Relaxed surfaces of InGa2Ir3 (P-3m1)

Miller indices refer to the conventional cell with roughly a = 4.4 Å, c = 5.5 Å. A slab's termination, or an adsorbate's site, needn't be the most stable one. Unless it was free, the lattice is the bulk crystal's, which may come from another functional.

A (11-20) slab (8 Ga, 4 In and 12 Ir atoms), relaxed in RPBE:
24
Lattice="5.6286 0 0 0 7.6198 0 0 0 20.939" pbc="T T F"
In 0 0 6.745
Ga 1.868 2.548 7.107
Ga 3.761 5.072 7.107
Ir 4.497 2.526 7.282
Ir 1.132 5.093 7.282
Ir 2.814 0 7.367
In 0 3.81 9.344
Ir 1.015 1.266 9.393
Ga 3.792 1.274 9.378
Ga 1.836 6.345 9.378
Ir 4.613 6.354 9.393
Ir 2.814 3.81 9.485
Ir 2.814 0 11.454
Ir 4.613 2.544 11.546
Ir 1.015 5.076 11.546
In 0 0 11.595
Ga 1.836 2.535 11.561
Ga 3.792 5.084 11.561
Ir 2.814 3.81 13.572
Ir 1.132 1.284 13.657
Ir 4.497 6.336 13.657
Ga 3.761 1.262 13.832
Ga 1.868 6.358 13.832
In 0 3.81 14.194

A (11-20) slab with CO added as an adsorbate (1 C, 8 Ga, 4 In, 12 Ir and 1 O atoms), relaxed in RPBE with the first 12 atoms held:
26
Lattice="5.6286 0 0 0 7.6198 0 0 0 20.939" pbc="T T F"
In 0 0 5.495
Ga 1.868 2.548 5.857
Ga 3.761 5.072 5.857
Ir 4.497 2.526 6.032
Ir 1.132 5.093 6.032
Ir 2.814 0 6.117
Ir 1.015 1.266 8.143
Ga 3.792 1.274 8.128
In 0 3.81 8.094
Ga 1.836 6.345 8.128
Ir 4.613 6.354 8.143
Ir 2.814 3.81 8.235
Ga 1.841 2.53 10.281
Ir 4.602 2.539 10.293
Ir 0.965 5.093 10.31
Ga 3.816 5.084 10.325
Ir 2.857 7.551 10.251
In 0 0.007 10.355
Ir 2.784 3.835 12.298
Ir 1.132 1.311 12.387
Ga 1.885 6.383 12.509
Ga 3.707 1.367 12.569
Ir 4.513 6.488 12.705
In 5.615 3.811 12.881
C 4.654 6.544 14.553
O 4.713 6.608 15.714

A (11-20) slab with CO added as an adsorbate (1 C, 8 Ga, 4 In, 12 Ir and 1 O atoms), relaxed in RPBE with the first 12 atoms held:
26
Lattice="5.6286 0 0 0 7.6198 0 0 0 20.939" pbc="T T F"
In 0 0 5.495
Ga 1.868 2.548 5.857
Ga 3.761 5.072 5.857
Ir 4.497 2.526 6.032
Ir 1.132 5.093 6.032
Ir 2.814 0 6.117
Ir 1.015 1.266 8.143
Ga 3.792 1.274 8.128
In 0 3.81 8.094
Ga 1.836 6.345 8.128
Ir 4.613 6.354 8.143
Ir 2.814 3.81 8.235
Ir 2.815 7.619 10.226
In 0.001 0 10.321
Ga 1.794 2.535 10.315
Ir 4.631 2.537 10.316
Ir 0.998 5.082 10.317
Ga 3.836 5.084 10.316
Ir 2.814 3.808 12.294
Ga 3.538 1.332 12.522
Ga 2.093 6.287 12.521
Ir 0.947 1.073 12.596
Ir 4.683 6.547 12.595
In 0 3.809 12.962
C 0.002 0 14.085
O 0.001 0 15.273
